Relaxed structures: amorphous SiO2/HfO2 with an oxide layer of 75% Bi and 25% B

Each slab has the added oxide between SiO2 below and HfO2 above. Learned potentials melted, quenched and relaxed it. DFT then relaxed only its middle, for up to 12 steps.

A slab (B2Bi6Hf24O108Si24), relaxed in r2SCAN:
164
Lattice="10.5 0 0 0 10.5 0 0 0 29" pbc="T T F"
O 1.267 0.123 5.059
O 2.345 2.781 5.231
O 0.49 7.967 5.164
O 6.557 0.323 5.254
O 9.202 10.196 5.3
O 3.813 0.568 5.371
O 9.549 5.747 5.552
Si 0.176 9.542 5.631
Si 2.338 1.19 5.689
O 1.743 5.409 5.716
O 5.148 8.707 5.66
O 7.135 4.186 5.877
O 4.388 4.452 5.944
Si 0.481 6.482 5.949
Si 5.132 10.328 5.916
O 7.004 6.656 5.973
Si 2.765 4.144 6.086
Si 7.849 10.387 6.184
Si 8.097 5.47 6.253
Si 6.256 7.944 6.591
Si 5.749 4.013 6.768
O 7.51 8.94 6.855
O 0.181 9.492 7.246
O 1.971 1.234 7.272
O 5.652 2.505 7.322
O 7.8 0.941 7.446
O 5.297 0.058 7.542
O 0.517 6.892 7.523
O 2.685 3.723 7.657
O 8.501 5.274 7.828
O 5.387 7.601 7.922
Si 6.307 1.23 8.093
O 5.978 4.854 8.158
Si 0.326 8.301 8.314
Si 2.272 2.344 8.402
Si 7.373 5.03 8.932
O 9.364 8.062 9.014
O 1.066 2.941 9.335
O 3.474 1.819 9.353
Si 5.679 7.324 9.538
O 1.393 8.437 9.486
O 6.409 1.615 9.623
O 7.277 6.551 9.644
Bi 1.389 5.048 9.775
O 7.625 3.857 9.941
Si 8.929 7.053 10.203
O 9.799 5.723 10.295
O 4.773 6.237 10.281
O 5.765 8.684 10.324
O 2.17 0.037 10.62
Si 6.543 2.841 10.708
Si 3.373 1.083 10.822
O 5.193 3.709 10.911
Si 1.216 9.296 10.919
O 10.161 9.744 11.081
O 4.798 0.394 11.187
O 2.818 4.878 11.313
Si 4.423 5.072 11.447
O 8.517 7.786 11.535
Si 5.881 9.738 11.588
O 7.465 10.125 11.599
Bi 9.419 2.835 11.912
O 2.928 2.089 11.985
O 7.311 2.377 11.999
Si 8.85 9.336 12.02
O 1.754 8.37 12.088
O 4.974 5.465 12.91
O 5.446 9.09 12.995
O 9.808 1.265 13.092
O 8.961 4.281 13.281
O 0.297 6.939 13.287
B 1.139 7.998 13.316
O 9.179 9.283 13.562
Hf 3.311 1.992 13.907
O 4.323 0.377 14.08
B 4.969 9.665 14.176
O 4.331 3.506 14.438
O 1.385 8.755 14.41
Si 5.213 4.891 14.487
O 6.733 4.398 14.735
O 7.494 7.205 14.71
Hf 9.094 0.566 14.817
Si 8.321 4.014 14.771
Hf 9.447 7.031 14.816
O 1.786 2.05 15.115
O 7.291 10.49 15.186
O 8.615 2.511 15.281
O 5.127 9.082 15.384
O 9.158 5.128 15.637
O 4.613 5.834 15.646
Hf 7.11 8.615 16.01
O 9.252 8.604 16.108
O 0.071 0.38 16.228
O 0.575 6.804 16.204
Hf 1.083 8.766 16.43
Si 1.469 1.196 16.468
Bi 0.994 4.744 16.556
O 2.485 10.458 16.671
Bi 4.951 0.571 16.985
O 2.858 8.037 17.293
Hf 4.293 6.502 17.576
O 6.217 7.537 17.597
O 1.545 2.179 17.734
O 6.684 10.007 17.654
O 2.473 5.474 18.093
O 6.227 2.044 18.195
O 10.376 4.591 18.274
O 0.739 9.047 18.422
O 5.408 5.05 18.469
Hf 7.842 0.811 18.819
O 4.386 10.169 18.82
Bi 7.618 5.62 18.892
Hf 2.757 8.962 19.127
O 8.592 9.42 19.087
O 9.562 1.661 19.212
O 4.336 7.677 19.399
Hf 6.058 8.793 19.43
Bi 5.211 3.251 19.643
Hf 0.997 5.522 19.631
Hf 0.902 1.922 19.665
O 9.725 6.673 19.682
Hf 10.085 8.543 19.941
O 1.829 0.201 20.147
O 7.176 3.814 20.14
O 1.702 3.691 20.22
O 7.085 7.217 20.188
O 1.725 7.404 20.186
O 6.784 0.172 20.279
O 0.52 1.962 21.836
O 5.767 1.968 21.842
O 0.512 5.466 21.84
O 5.764 5.462 21.827
O 0.513 8.956 21.842
O 5.767 8.957 21.835
O 3.045 1.96 22.035
O 8.293 1.964 22.03
O 3.038 5.462 22.028
O 8.291 5.464 22.039
O 3.042 8.96 22.03
O 8.292 8.965 22.043
Hf 1.929 0.21 22.321
Hf 7.18 0.214 22.326
Hf 1.928 3.711 22.319
Hf 7.177 3.715 22.32
Hf 1.923 7.211 22.324
Hf 7.179 7.213 22.32
Hf 4.513 1.961 23.424
Hf 9.764 1.964 23.419
Hf 4.514 5.461 23.412
Hf 9.762 5.463 23.427
Hf 4.513 8.958 23.417
Hf 9.765 8.963 23.429
O 0.557 0.213 23.792
O 3.366 0.209 23.848
O 5.806 0.211 23.793
O 0.557 3.715 23.792
O 3.366 3.713 23.845
O 5.807 3.718 23.792
O 8.615 3.712 23.849
O 0.556 7.214 23.802
O 3.366 7.211 23.844
O 5.806 7.208 23.788
O 8.617 0.22 23.854
O 8.614 7.214 23.854

A slab (B2Bi6Hf24O108Si24), relaxed in r2SCAN:
164
Lattice="10.5 0 0 0 10.5 0 0 0 30" pbc="T T F"
O 7.506 3.908 5.434
O 5.923 6.235 5.624
O 10.264 2.8 5.712
Si 8.931 3.667 6.221
Si 6.281 4.722 6.196
O 1.143 0.468 6.342
O 2.437 2.69 6.348
O 4.933 3.802 6.268
O 3.517 6.931 6.253
O 5.306 8.948 6.266
O 9.44 5.187 6.531
Si 5.055 7.336 6.49
O 4.754 1.205 6.56
Si 0.943 2.064 6.627
O 1.452 8.335 6.748
Si 3.985 2.627 6.897
O 1.377 5.684 7.073
Si 4.836 10.209 7.225
Si 2.263 7.018 7.256
Si 1.723 9.815 7.327
O 8.547 2.899 7.603
O 6.855 5.044 7.685
O 3.308 9.922 7.652
Si 10.419 5.594 7.752
O 5.298 7.05 8.077
O 0.447 2.175 8.197
O 3.798 2.827 8.501
O 10.167 6.987 8.528
O 5.816 10.239 8.53
Si 6.586 6.3 8.669
O 7.691 7.498 8.734
O 1.031 9.946 8.749
Si 9.658 3 8.782
O 2.628 7.058 8.837
O 10.247 4.505 8.934
Si 9.068 7.483 9.584
Si 5.41 0.407 9.968
Si 4.206 2.443 9.988
O 3.8 0.844 10.134
O 5.825 2.026 10.062
O 8.951 2.345 10.054
O 9.528 8.925 10.143
O 6.525 5.727 10.225
Si 0.565 9.491 10.198
Si 2.722 7.293 10.429
O 8.977 6.38 10.769
O 4.064 8.064 10.839
O 1.446 8.251 10.801
O 0.641 0.273 11.148
O 3.632 3.49 11.056
O 5.789 9.925 11.175
O 2.663 5.904 11.256
Si 7.667 5.655 11.423
Si 8.477 2.484 11.586
O 7.993 4.067 11.773
Si 4.657 9.026 12.008
O 7.44 1.402 12.221
Si 3.209 4.666 12.164
O 9.825 2.103 12.431
Si 0.449 0.886 12.634
O 3.551 9.994 12.64
O 7.433 6.551 12.761
O 1.696 1.867 13.051
O 1.936 4.205 13.087
O 5.45 8.143 13.092
Bi 4.227 1.433 13.198
O 4.449 4.87 13.166
O 7.774 9.315 13.338
Bi 0.391 8.052 13.47
Si 7.391 0.417 13.618
Si 6.953 7.892 13.64
B 1.347 3.102 13.659
O 0.246 10.2 13.681
O 2.361 7.609 14.025
O 5.874 0.48 14.164
Bi 8.633 3.262 14.625
O 8.37 1.163 14.668
O 0.453 3.18 14.677
O 3.561 2.114 15.065
O 10.05 7.438 15.227
O 7.106 7.531 15.201
Bi 4.421 4.838 15.37
Si 3.167 8.02 15.381
O 3.381 9.619 15.396
O 6.393 4.047 15.617
O 4.542 7.119 15.578
Bi 4.077 0.654 16.588
O 8.791 3.291 16.638
O 2.244 7.521 16.631
Bi 0.566 2.213 17.076
Hf 9.495 7.444 17.064
Hf 6.272 7.583 17.051
O 5.204 9.192 17.487
O 1.722 3.822 17.634
Hf 7.165 4.215 17.559
O 5.523 5.694 17.584
O 8.004 8.722 17.571
O 2.158 0.729 17.674
O 8.033 6.08 17.764
O 0.107 8.845 18.04
O 0.099 6.303 18.419
Hf 1.827 7.502 18.481
O 5.691 3.586 18.875
O 5.824 0.9 19.001
O 8.411 0.944 19.021
O 8.618 3.824 19.039
O 2.924 5.941 19.101
O 2.883 9.036 19.2
Hf 9.108 9.467 19.289
O 0.446 2.055 19.384
O 5.633 7.54 19.425
Hf 5.085 9.413 19.457
Hf 2.007 4.108 19.553
Hf 5.216 5.62 19.647
Hf 1.992 0.468 19.718
B 7.113 0.867 19.717
O 3.01 2.303 19.696
Hf 9.023 5.792 19.815
O 8.809 7.699 19.933
Hf 4.983 2.318 20.341
Hf 9.153 2.458 20.287
O 7.099 10.008 20.369
O 0.226 10.101 20.438
O 0.147 4.562 20.497
O 7.088 5.259 20.45
O 3.878 0.185 20.576
O 7.124 2.042 20.592
O 3.914 4.315 20.584
O 1.942 0.972 22.127
O 5.443 0.976 22.127
O 8.943 0.971 22.128
O 1.941 6.219 22.111
O 5.438 6.223 22.11
O 8.945 6.22 22.114
O 1.942 3.69 22.311
O 5.444 3.695 22.314
O 8.946 3.69 22.309
O 1.941 8.945 22.318
O 5.443 8.948 22.321
O 8.941 8.944 22.318
Hf 0.194 4.807 22.593
Hf 3.692 4.806 22.592
Hf 7.196 4.806 22.59
Hf 0.192 10.059 22.609
Hf 3.692 10.059 22.609
Hf 7.193 10.06 22.611
Hf 1.943 2.222 23.709
Hf 5.444 2.224 23.708
Hf 8.945 2.224 23.708
Hf 1.941 7.465 23.7
Hf 5.441 7.466 23.7
Hf 8.942 7.468 23.701
O 0.196 0.925 24.085
O 3.693 0.924 24.084
O 7.193 0.927 24.086
O 0.192 3.369 24.127
O 3.691 3.367 24.125
O 7.196 3.369 24.123
O 0.195 6.17 24.069
O 3.69 6.169 24.068
O 7.19 6.172 24.064
O 0.19 8.612 24.131
O 3.69 8.61 24.129
O 7.193 8.612 24.133

A slab (B2Bi6Hf24O108Si24), relaxed in r2SCAN:
164
Lattice="10.5 0 0 0 10.5 0 0 0 29" pbc="T T F"
O 0.204 5.249 5.017
O 2.096 7.242 5.151
O 9.776 2.42 5.272
O 7.091 1.838 5.418
O 10 7.893 5.373
O 7.37 8.236 5.356
O 4.869 7.239 5.486
O 8.949 10.359 5.481
Si 0.604 6.722 5.638
Si 8.625 1.405 5.904
Si 10.411 3.842 5.854
O 4.255 3.054 6.022
Si 3.409 7.758 5.995
Si 8.78 8.806 5.954
O 3.461 9.398 6.02
Si 6.324 7.329 6.208
Si 5.748 2.313 6.305
O 1.421 3.504 6.437
O 7.015 5.874 6.397
O 5.224 0.851 6.826
O 9.135 4.276 6.767
Si 2.862 2.906 6.944
O 2.651 1.291 7.013
Si 3.783 0.12 7.051
O 6.499 3.457 7.177
Si 7.624 4.631 7.221
O 0.657 6.54 7.255
O 8.755 1.414 7.547
O 3.221 7.095 7.473
O 8.639 8.682 7.603
O 6.136 8.044 7.672
Si 1.826 6.92 8.297
O 3.176 3.6 8.402
O 3.758 9.966 8.512
Si 7.291 8.768 8.562
O 7.843 4.937 8.785
O 7.026 10.352 8.81
O 1.518 8.361 8.921
Si 8.156 1.023 9.001
O 1.834 5.69 9.332
Si 2.765 9.222 9.504
O 7.506 2.371 9.565
Si 3.101 4.705 9.606
O 4.281 5.771 9.954
O 9.315 0.594 10.093
Si 7.644 3.904 10.051
O 7.34 8.238 10.106
O 2.035 10.48 10.128
O 3.583 8.271 10.489
O 9.024 4.145 10.868
O 2.953 3.943 11
O 6.414 4.033 11.108
Si 4.087 6.878 11.177
Si 2.009 0.446 11.634
O 1.575 1.964 11.569
Si 6.667 8.343 11.618
Si 9.613 0.575 11.697
O 5.424 1.898 11.695
O 5.561 7.174 11.735
B 5.812 3.191 12.049
O 5.929 9.768 11.998
O 0.566 10.349 12.133
Si 2.04 3.352 12.159
O 3.42 0.16 12.335
Si 9.57 3.668 12.306
O 9.458 2.038 12.393
O 0.631 4.153 12.371
O 3.104 6.517 12.384
Si 5.03 0.531 12.545
O 8.667 10.054 12.492
O 7.747 7.712 12.683
Bi 9.856 8.237 12.892
O 5.64 3.715 13.299
O 8.739 4.301 13.515
O 2.797 3.259 13.568
O 5.151 0.91 14.103
Bi 2.123 5.744 14.159
Bi 7.538 5.85 14.219
O 10.344 9.323 14.64
O 9.343 6.903 14.65
Bi 4.451 2.838 14.868
Bi 8.981 0.487 15.135
O 3.624 5.244 15.547
O 0.376 1.279 15.565
O 1.538 7.202 15.571
O 0.105 3.658 15.824
B 0.918 2.465 15.925
O 8.157 5.125 16.221
Hf 10.301 7.946 16.216
O 2.207 2.53 16.392
O 8.235 2.456 16.438
Si 9.113 3.818 16.466
O 8.644 9.306 16.536
Bi 2.667 5.75 17.49
O 9.378 7.043 17.842
O 1.046 8.219 17.965
O 9.238 4.047 18.105
O 3.824 0.478 18.156
O 6.607 0.586 18.258
O 9.118 0.644 18.284
O 6.784 7.612 18.286
O 1.355 0.588 18.399
O 1.331 3.953 18.358
O 6.719 4.014 18.363
O 3.929 4.254 18.369
O 3.799 7.543 18.432
Hf 7.877 9.462 18.415
Hf 2.535 2.311 18.499
Hf 7.829 5.802 18.451
Hf 7.89 2.249 18.588
Hf 2.615 9.387 18.688
Hf 5.149 0.574 19.735
Hf 10.486 7.497 19.675
Hf 10.441 0.586 19.801
Hf 5.293 3.928 19.77
Hf 0.019 4.117 19.806
Hf 5.319 7.747 19.757
O 9.283 9.174 19.817
O 4.029 2.288 19.943
O 9.282 2.394 20.046
O 9.089 5.806 19.997
O 6.174 5.848 20.128
O 4.037 9.376 20.146
O 6.539 2.271 20.233
O 1.208 5.907 20.213
O 6.551 9.363 20.191
O 1.3 2.315 20.262
O 1.307 9.278 20.275
O 0.105 0.579 21.905
O 5.353 0.578 21.906
O 0.104 4.077 21.902
O 5.353 4.078 21.907
O 0.103 7.583 21.904
O 5.354 7.577 21.904
O 2.633 0.582 22.099
O 7.883 0.575 22.104
O 2.632 4.081 22.101
O 7.88 4.074 22.101
O 2.631 7.583 22.096
O 7.881 7.579 22.102
Hf 1.518 2.331 22.387
Hf 6.767 2.325 22.39
Hf 1.518 5.832 22.384
Hf 6.768 5.827 22.389
Hf 1.515 9.332 22.385
Hf 6.767 9.328 22.39
Hf 4.101 0.579 23.491
Hf 9.355 0.577 23.492
Hf 4.104 4.08 23.492
Hf 9.355 4.076 23.488
Hf 4.101 7.58 23.487
Hf 9.354 7.58 23.49
O 0.149 2.331 23.86
O 2.956 2.332 23.916
O 5.398 2.328 23.864
O 8.208 2.328 23.918
O 0.15 5.832 23.858
O 2.958 5.832 23.911
O 5.4 5.831 23.863
O 8.21 5.826 23.913
O 0.145 9.332 23.86
O 2.951 9.332 23.915
O 5.392 9.328 23.858
O 8.203 9.328 23.923

A slab (B2Bi6Hf24O108Si24), relaxed in r2SCAN:
164
Lattice="10.5 0 0 0 10.5 0 0 0 29" pbc="T T F"
O 7.592 0.254 5.086
O 5.003 0.852 5.077
O 8.409 8.034 5.092
O 10.147 10.115 5.312
O 2.281 0.068 5.363
O 4.732 4.597 5.526
O 7.334 5.437 5.464
O 6.743 2.852 5.632
Si 8.635 9.6 5.614
Si 6.46 1.243 5.747
O 3.147 2.494 5.83
O 2.041 4.934 5.8
Si 3.574 0.929 5.875
O 9.927 5.965 5.897
Si 8.407 6.592 5.922
Si 6.264 4.363 6.082
Si 3.355 4.049 6.215
Si 0.918 10.482 6.261
Si 0.693 5.272 6.668
O 0.814 1.424 6.983
O 8.428 9.501 7.223
O 6.341 0.931 7.339
O 0.218 3.897 7.333
O 3.861 0.274 7.351
O 7.872 6.981 7.414
O 5.873 8.886 7.53
O 0.94 9.397 7.465
O 6.105 4.55 7.713
O 3.555 4.084 7.841
O 1.153 6.205 7.895
Si 7.405 8.448 7.919
Si 5.293 10.36 7.991
Si 0.314 2.493 8.074
Si 1.324 7.883 8.345
O 9.287 2.164 8.467
Si 4.897 4.13 8.754
O 2.917 7.758 8.784
O 1.333 2.53 9.316
O 7.548 8.405 9.511
O 5.291 0.066 9.596
O 4.468 5.459 9.665
O 0.397 8.071 9.683
O 9.848 10.418 9.731
O 5.261 2.988 9.788
Si 9.109 1.345 9.89
Si 3.808 6.935 9.903
O 5.106 7.818 10.247
O 7.594 1.083 10.305
Si 10.298 9.208 10.687
Si 6.609 8.039 10.77
Si 6.234 0.43 10.878
Si 0.937 2.782 10.86
O 9.949 2.143 11.054
O 0.91 4.364 11.169
O 2.867 6.85 11.214
O 7.141 6.781 11.623
O 9.041 8.75 11.628
O 6.447 9.45 11.63
O 2.111 2.111 11.735
O 7.37 4.157 11.656
O 0.948 9.759 11.703
Bi 5.395 3.497 11.805
O 5.668 1.426 12.017
O 9.512 5.713 12.343
Si 7.887 5.517 12.388
Si 0.413 4.934 12.609
O 3.127 0.323 12.822
B 2.78 1.669 12.838
Si 2.834 6.875 12.829
Si 1.841 9.837 13.036
O 1.639 5.835 13.217
Si 8.627 9.036 13.197
O 8.374 0.116 13.394
O 2.42 8.367 13.383
O 4.328 6.758 13.46
O 0.165 3.641 13.573
O 3.006 2.47 13.921
O 7.46 5.419 13.95
O 7.323 8.263 13.97
O 9.894 8.428 13.951
Bi 5.149 8.721 14.11
O 1.208 10.38 14.428
Bi 7.988 1.272 15.065
Bi 1.213 2.734 15.113
Bi 7.475 6.703 15.646
Hf 0.334 8.893 15.601
O 6.299 0.248 15.735
O 1.342 7.07 15.821
O 5.345 7.85 16.031
O 9.595 0.289 16.093
O 0.646 4.656 16.136
O 9.294 7.754 16.345
B 0.941 5.97 16.469
Bi 4.793 0.853 17.243
O 5.871 2.709 17.658
O 0.602 9.321 17.691
O 0.535 2.363 17.812
O 8.568 2.436 17.839
O 3.218 2.68 17.765
O 5.82 5.729 17.792
O 0.576 6.089 17.848
O 3.436 9.195 17.795
O 3.256 5.821 17.861
Hf 4.482 7.472 17.87
O 8.586 5.822 17.978
Hf 9.799 0.657 18.146
Hf 9.918 4.1 18.19
O 8.557 9.424 18.178
Hf 4.568 4.163 18.313
Hf 9.742 7.71 18.356
O 6.073 0.53 18.984
O 6.046 7.844 19.115
Hf 7.176 2.424 19.325
Hf 2.088 9.42 19.332
Hf 1.989 2.319 19.353
Hf 7.151 5.852 19.39
O 0.786 0.562 19.528
Hf 1.965 5.973 19.466
Hf 7.172 9.455 19.53
O 0.81 4.186 19.576
O 0.809 7.713 19.702
O 3.254 0.665 19.843
O 6.019 4.125 19.77
O 8.558 4.103 19.827
O 3.363 7.572 19.834
O 8.493 0.768 19.89
O 3.305 4.168 19.915
O 8.451 7.568 19.94
O 2.138 2.397 21.531
O 7.386 2.401 21.542
O 2.135 5.901 21.535
O 7.382 5.903 21.548
O 2.133 9.393 21.531
O 7.38 9.396 21.544
O 4.666 2.397 21.732
O 9.913 2.399 21.736
O 4.665 5.897 21.729
O 9.911 5.899 21.736
O 4.662 9.394 21.737
O 9.909 9.394 21.74
Hf 3.553 0.645 22.014
Hf 8.801 0.646 22.026
Hf 3.551 4.146 22.014
Hf 8.799 4.147 22.029
Hf 3.548 7.645 22.017
Hf 8.795 7.647 22.03
Hf 0.891 2.395 23.119
Hf 6.136 2.395 23.126
Hf 0.886 5.895 23.122
Hf 6.13 5.896 23.129
Hf 0.889 9.393 23.121
Hf 6.134 9.394 23.129
O 2.184 0.643 23.485
O 4.989 0.647 23.548
O 7.431 0.648 23.497
O 10.244 0.646 23.548
O 2.184 4.142 23.488
O 4.987 4.149 23.546
O 7.431 4.143 23.503
O 2.184 7.648 23.495
O 4.987 7.643 23.548
O 7.431 7.651 23.509
O 10.243 4.149 23.55
O 10.242 7.643 23.553

A slab (B2Bi6Hf24O108Si24), relaxed in r2SCAN:
164
Lattice="10.5 0 0 0 10.5 0 0 0 30" pbc="T T F"
O 1.678 7.81 5.455
O 2.26 10.498 5.687
O 1.025 2.388 5.897
O 9.948 6.637 5.92
O 1.518 5.007 5.952
O 4.038 8.484 6.107
O 7.526 5.428 6.226
Si 1.042 6.544 6.236
Si 2.509 8.99 6.213
Si 2.102 1.363 6.562
O 3.497 2.172 6.552
O 5.747 3.474 6.627
O 9.637 4.157 6.645
O 5.216 6.1 6.587
O 5.687 0.768 6.712
Si 0.705 3.779 6.672
Si 9.001 5.64 6.774
Si 6.244 4.941 7.073
Si 4.938 7.596 7.115
Si 4.978 2.168 7.167
O 6.199 8.6 7.387
O 1.365 6.654 7.835
O 2.074 9.091 7.765
Si 6.011 10.142 7.854
O 1.629 1.094 8.111
O 0.963 3.523 8.274
O 8.922 6.267 8.266
O 7.383 0.137 8.521
O 4.189 7.248 8.483
O 9.574 1.588 8.571
O 6.573 4.87 8.68
O 4.911 2.234 8.81
Si 1.471 7.997 8.761
Si 0.591 2.062 8.914
O 4.709 10.22 8.879
O 10.448 8.305 9.188
Si 8.236 1.189 9.389
O 7.431 2.552 9.628
Si 9.424 7.08 9.569
Si 4.585 1.017 9.869
Si 6.918 4.017 10.038
Si 3.867 7.312 10.044
O 2.317 7.809 10.11
O 8.162 7.677 10.425
O 3.11 0.984 10.485
O 0.813 2.137 10.496
O 10.219 6.065 10.593
O 8.708 0.454 10.741
O 3.925 5.894 10.765
O 8.104 4.652 10.933
O 4.704 8.394 10.887
O 5.635 3.964 11.02
O 5.579 1.103 11.148
O 3.001 3.509 11.13
Si 2.241 2.105 11.256
Si 4.202 4.506 11.556
Si 9.355 5.274 11.761
Si 7.97 7.727 12.051
Si 8.712 0.217 12.329
O 6.439 7.483 12.546
Si 5.065 8.379 12.465
O 8.526 9.129 12.62
O 10.2 4.299 12.686
O 8.778 6.489 12.7
O 1.583 9.507 12.738
Si 5.861 0.883 12.756
O 1.97 1.661 12.77
Bi 1.838 7.448 12.899
O 10.068 0.739 13.025
O 7.476 1.045 12.957
O 5.479 9.829 12.998
O 4.167 4.709 13.137
Si 1.142 0.387 13.404
O 3.927 7.768 13.413
O 5.143 1.787 13.865
Bi 5.637 4.061 14.535
Bi 10.482 3.249 14.556
O 0.71 7.314 14.588
O 1.32 0.607 14.972
O 8.449 3.237 15.173
Bi 5.938 7.855 15.513
B 8.274 1.985 15.775
O 5.13 5.87 15.76
O 4.483 9.905 15.855
O 9.396 1.25 16.026
O 7.015 1.542 16.063
O 4.507 3.223 16.092
O 1.035 4.647 16.079
Hf 5.09 1.319 16.263
Bi 0.589 6.994 16.578
O 2.71 7.126 16.728
O 7.649 7.478 16.728
Hf 0.651 0.626 16.893
O 1.155 9.152 16.943
B 1.45 3.948 17.201
Hf 3.222 9.135 17.199
O 2.664 0.726 17.53
O 0.812 2.728 17.459
O 4.988 7.806 17.494
Hf 4.122 5.873 17.581
O 2.492 4.462 17.977
O 5.152 0.999 18.235
Hf 6.997 7.503 18.535
O 5.983 5.574 18.633
O 10.17 0.367 18.679
O 10.017 4.75 18.748
O 6.725 9.379 18.852
O 3.311 9.331 19.182
Hf 3.416 1.184 19.424
O 3.243 6.511 19.435
Bi 10.257 2.68 19.536
O 8.794 7.69 19.491
O 7.2 2.456 19.64
O 4.393 2.988 19.701
Hf 6.519 0.553 19.845
O 1.876 2.52 19.97
O 0.692 7.711 19.98
Hf 9.944 9.469 20.125
Hf 6.328 4.152 20.166
Hf 2.927 4.365 20.201
Hf 9.868 6.033 20.163
Hf 2.538 8.137 20.486
O 8.057 5.223 20.717
O 4.731 0.348 20.753
O 1.157 5.205 20.817
O 1.265 10.105 20.765
O 8.306 10.492 20.753
O 4.687 5.128 20.89
O 2.926 3.846 22.39
O 6.428 3.846 22.392
O 9.928 3.848 22.394
O 2.928 9.096 22.379
O 6.425 9.098 22.38
O 9.928 9.101 22.378
O 2.927 1.122 22.574
O 6.427 1.123 22.578
O 9.927 1.127 22.575
O 2.928 6.37 22.585
O 6.428 6.37 22.583
O 9.928 6.373 22.574
Hf 1.176 0.008 22.861
Hf 4.676 0.006 22.86
Hf 8.177 0.009 22.86
Hf 1.176 5.255 22.874
Hf 4.677 5.256 22.875
Hf 8.178 5.255 22.876
Hf 2.927 2.588 23.97
Hf 6.427 2.588 23.972
Hf 9.928 2.589 23.974
Hf 2.928 7.844 23.966
Hf 6.428 7.845 23.966
Hf 9.928 7.843 23.961
O 1.178 3.882 24.346
O 4.676 3.881 24.345
O 8.176 3.881 24.348
O 1.176 9.134 24.332
O 4.675 9.135 24.333
O 8.174 9.134 24.329
O 1.177 1.439 24.392
O 4.675 1.439 24.39
O 8.177 1.439 24.394
O 1.173 6.694 24.396
O 4.678 6.695 24.399
O 8.181 6.695 24.396

A slab (B2Bi6Hf24O108Si24), relaxed in r2SCAN:
164
Lattice="10.5 0 0 0 10.5 0 0 0 30" pbc="T T F"
O 0.426 2.668 5.488
O 3.056 2.138 5.61
O 5.72 2.302 5.553
O 8.345 2.953 5.64
O 6.562 4.777 6.119
Si 6.883 3.196 6.248
Si 9.728 3.36 6.348
Si 4.426 1.811 6.401
Si 1.737 2.535 6.444
O 4.343 6.039 6.443
O 10.031 4.957 6.473
O 3.531 8.483 6.521
O 1.696 6.511 6.622
O 4.562 0.267 6.777
Si 3.181 6.99 7.023
O 1.871 3.975 7.212
Si 5.746 5.693 7.167
Si 0.891 5.282 7.314
O 1.403 1.349 7.52
Si 4.098 9.515 7.644
O 6.633 6.939 7.655
O 4.299 2.592 7.824
O 6.863 2.815 7.843
O 9.836 2.84 7.903
O 9.449 0.381 8.378
Si 0.095 1.511 8.475
O 5.412 4.876 8.529
O 5.341 8.984 8.533
Si 5.512 3.273 8.643
O 3.284 7.019 8.658
O 7.892 8.933 8.705
O 2.936 9.624 8.796
O 0.522 5.616 8.852
Si 6.588 8.017 8.86
Si 2.727 8.227 9.633
Si 8.697 10.064 9.572
O 0.578 1.799 9.964
O 1.206 7.779 10.019
Si 0.201 6.515 10.133
O 9.128 6.692 10.134
O 5.429 2.876 10.182
O 6.388 7.348 10.309
O 7.646 0.509 10.385
Bi 7.738 5.198 10.712
O 9.744 9.569 10.702
O 3.03 1.938 10.956
O 3.575 8.431 10.962
O 5.211 0.499 11.285
Si 1.464 1.743 11.299
Si 4.597 2 11.29
O 9.242 3.884 11.268
Si 6.765 0.218 11.723
O 0.537 5.756 11.725
Si 6.599 7.626 11.948
O 1.188 0.32 12.002
O 6.987 9.169 12.132
O 1.048 3.04 12.207
Si 10.409 9.776 12.208
Si 10.385 4.149 12.331
O 7.633 6.473 12.381
Si 3.75 7.976 12.5
O 0.521 8.294 12.575
O 4.894 2.737 12.696
O 2.695 6.782 12.747
O 5.203 7.324 12.651
O 7.029 1.238 12.944
Si 1.118 6.881 12.971
O 9.457 10.269 13.342
O 3.474 9.25 13.465
Si 5.993 2.203 13.823
O 9.862 4.375 13.813
O 0.747 6.325 14.388
O 6.915 3.292 14.519
Bi 3.033 1.276 14.936
O 5.143 1.296 14.865
B 3.582 8.979 14.854
Si 0.155 4.989 15.171
O 4.228 7.865 15.189
Bi 8.858 0.9 15.278
O 1.251 3.842 15.452
O 3.038 9.862 15.718
O 4.376 4.359 15.824
O 7.673 9.807 15.856
Bi 8.47 7.711 15.97
O 6.468 6.036 16.247
O 0.019 8.386 16.282
O 9.755 5.476 16.388
Hf 4.482 6.442 16.496
O 10.462 0.265 16.582
Bi 6.501 3.994 16.581
O 2.574 5.923 16.829
O 3.077 1.837 16.931
Hf 2.664 3.9 16.891
B 0.36 9.477 16.945
O 8.348 1.724 17.406
Bi 6.357 0.591 17.796
O 8.423 7.44 18.033
O 0.99 9.56 18.222
O 4.265 7.24 18.29
O 1.262 4.332 18.419
O 4.117 4.451 18.401
O 8.084 4.566 18.397
O 4.394 10.029 18.549
O 7.914 9.992 18.646
Hf 9.634 0.722 18.72
O 0.917 1.675 18.714
Hf 9.637 5.918 18.659
O 0.912 6.913 18.696
Hf 2.64 0.515 18.767
Hf 2.683 6.049 18.995
O 6.194 2.313 19.329
O 3.045 2.113 19.89
Hf 0.923 3.213 20.042
Hf 7.834 3.473 19.998
O 6.237 7.394 20.014
Hf 4.628 8.544 20.009
Hf 7.833 8.489 20.034
O 9.411 2.164 20.065
Hf 4.557 3.441 20.068
Hf 0.847 8.421 20.096
O 9.543 7.316 20.269
O 9.805 4.643 20.383
O 2.757 7.496 20.372
O 9.829 9.924 20.393
O 2.446 9.988 20.444
O 2.675 4.633 20.552
O 6.19 4.559 20.586
O 6.173 9.868 20.565
O 0.935 3.496 22.162
O 4.437 3.496 22.158
O 7.944 3.494 22.162
O 0.934 8.748 22.151
O 4.436 8.748 22.152
O 7.94 8.743 22.153
O 0.934 0.774 22.345
O 4.439 0.774 22.347
O 7.938 0.771 22.343
O 0.933 6.021 22.353
O 4.434 6.021 22.355
O 7.937 6.02 22.354
Hf 2.682 4.907 22.644
Hf 6.185 4.909 22.645
Hf 9.685 4.903 22.648
Hf 2.684 10.16 22.631
Hf 6.186 10.157 22.635
Hf 9.686 10.154 22.631
Hf 0.934 2.239 23.741
Hf 4.437 2.243 23.74
Hf 7.938 2.236 23.741
Hf 0.933 7.495 23.737
Hf 4.433 7.496 23.738
Hf 7.936 7.493 23.74
O 2.687 3.534 24.115
O 6.184 3.535 24.115
O 9.686 3.531 24.123
O 2.682 8.787 24.104
O 6.181 8.789 24.11
O 9.685 8.786 24.109
O 2.685 1.093 24.16
O 6.19 1.092 24.163
O 9.684 1.088 24.161
O 2.682 6.346 24.168
O 6.185 6.348 24.167
O 9.683 6.344 24.171
